Relaxed surfaces of Al8Ge (I4/mmm)

Miller indices refer to the conventional cell with roughly a = 8.7 Å, c = 3.9 Å. A slab's termination, or an adsorbate's site, needn't be the most stable one. Unless it was free, the lattice is the bulk crystal's, which may come from another functional.

A (001) slab with H added as an adsorbate (32 Al, 4 Ge and 1 H atoms), relaxed in RPBE with the first 18 atoms held:
37
Lattice="8.6599 0 0 0 8.6599 0 0 0 20.0588" pbc="T T F"
Ge 0 0 5.646
Al 2.9 0 5.636
Al 5.76 0 5.636
Al 0 2.9 5.636
Al 2.896 2.896 5.624
Al 5.764 2.896 5.624
Al 0 5.76 5.636
Al 2.896 5.764 5.624
Al 5.764 5.764 5.624
Al 4.33 1.426 7.737
Al 1.463 1.463 7.71
Al 7.197 1.463 7.71
Al 1.426 4.33 7.737
Al 7.234 4.33 7.737
Al 1.463 7.197 7.71
Al 4.33 7.234 7.737
Al 7.197 7.197 7.71
Ge 4.33 4.33 7.809
Al 2.923 0.003 9.779
Al 5.737 0.003 9.779
Ge 0 0.086 9.811
Al 0 2.947 9.816
Al 2.871 2.881 9.814
Al 5.789 2.881 9.814
Al 0 5.776 9.797
Al 2.86 5.808 9.827
Al 5.8 5.808 9.827
Ge 4.33 4.312 11.84
Al 1.498 1.449 11.885
Al 4.33 1.417 11.881
Al 7.162 1.449 11.885
Al 1.439 4.362 11.878
Al 7.221 4.362 11.878
Al 1.457 7.216 11.897
Al 4.33 7.248 11.881
Al 7.203 7.216 11.897
H 0 1.456 12.878

A (001) slab with H added as an adsorbate (32 Al, 4 Ge and 1 H atoms), relaxed in RPBE with the first 18 atoms held:
37
Lattice="8.6599 0 0 0 8.6599 0 0 0 20.0588" pbc="T T F"
Ge 0 0 5.646
Al 2.9 0 5.636
Al 5.76 0 5.636
Al 0 2.9 5.636
Al 2.896 2.896 5.624
Al 5.764 2.896 5.624
Al 0 5.76 5.636
Al 2.896 5.764 5.624
Al 5.764 5.764 5.624
Al 4.33 1.426 7.737
Al 1.463 1.463 7.71
Al 7.197 1.463 7.71
Al 1.426 4.33 7.737
Al 7.234 4.33 7.737
Al 1.463 7.197 7.71
Al 4.33 7.234 7.737
Al 7.197 7.197 7.71
Ge 4.33 4.33 7.809
Ge 8.614 0.045 9.688
Al 2.898 2.785 9.849
Al 5.81 2.85 9.849
Al 0.023 2.913 9.804
Al 2.884 5.775 9.836
Al 5.875 5.762 9.849
Al 5.747 8.637 9.804
Al 0.064 5.718 9.856
Al 2.942 8.596 9.856
Al 4.359 1.329 11.931
Al 1.464 1.423 11.91
Al 7.254 1.406 11.886
Ge 4.417 4.242 11.869
Al 1.532 4.281 11.919
Al 7.331 4.301 11.931
Al 4.379 7.127 11.919
Al 7.237 7.196 11.91
Al 1.378 7.282 11.884
H 2.291 6.369 12.972

A (001) slab with H added as an adsorbate (32 Al, 4 Ge and 1 H atoms), relaxed in RPBE with the first 18 atoms held:
37
Lattice="8.6599 0 0 0 8.6599 0 0 0 20.0588" pbc="T T F"
Ge 0 0 5.646
Al 2.9 0 5.636
Al 5.76 0 5.636
Al 0 2.9 5.636
Al 2.896 2.896 5.624
Al 5.764 2.896 5.624
Al 0 5.76 5.636
Al 2.896 5.764 5.624
Al 5.764 5.764 5.624
Al 4.33 1.426 7.737
Al 1.463 1.463 7.71
Al 7.197 1.463 7.71
Al 1.426 4.33 7.737
Al 7.234 4.33 7.737
Al 1.463 7.197 7.71
Al 4.33 7.234 7.737
Al 7.197 7.197 7.71
Ge 4.33 4.33 7.809
Ge 0.004 0 9.729
Al 2.924 0 9.791
Al 5.737 0 9.789
Al 0.002 2.939 9.813
Al 2.877 2.851 9.813
Al 5.787 2.851 9.814
Al 0.001 5.721 9.814
Al 2.875 5.81 9.814
Al 5.786 5.809 9.813
Al 1.45 1.416 11.862
Al 4.332 1.431 11.883
Al 7.214 1.416 11.86
Al 1.445 4.331 11.873
Ge 4.328 4.332 11.874
Al 7.212 4.33 11.871
Al 1.449 7.245 11.863
Al 4.331 7.231 11.883
Al 7.213 7.244 11.86
H 8.658 4.329 12.954

A (001) slab (32 Al and 4 Ge atoms), relaxed in RPBE with the first 18 atoms held:
36
Lattice="8.6599 0 0 0 8.6599 0 0 0 20.0588" pbc="T T F"
Ge 0 0 5.646
Al 2.9 0 5.636
Al 5.76 0 5.636
Al 0 2.9 5.636
Al 2.896 2.896 5.624
Al 5.764 2.896 5.624
Al 0 5.76 5.636
Al 2.896 5.764 5.624
Al 5.764 5.764 5.624
Al 4.33 1.426 7.737
Al 1.463 1.463 7.71
Al 7.197 1.463 7.71
Al 1.426 4.33 7.737
Al 7.234 4.33 7.737
Al 1.463 7.197 7.71
Al 4.33 7.234 7.737
Al 7.197 7.197 7.71
Ge 4.33 4.33 7.809
Ge 0.002 0 9.735
Al 2.924 0 9.806
Al 5.737 0 9.806
Al 0.001 2.931 9.815
Al 2.868 2.859 9.842
Al 5.794 2.859 9.843
Al 0.001 5.73 9.816
Al 2.867 5.802 9.843
Al 5.793 5.801 9.842
Al 1.437 1.431 11.904
Al 4.331 1.423 11.909
Al 7.225 1.43 11.904
Al 1.427 4.331 11.912
Ge 4.329 4.332 11.887
Al 7.233 4.33 11.911
Al 1.435 7.23 11.905
Al 4.33 7.239 11.909
Al 7.224 7.23 11.904
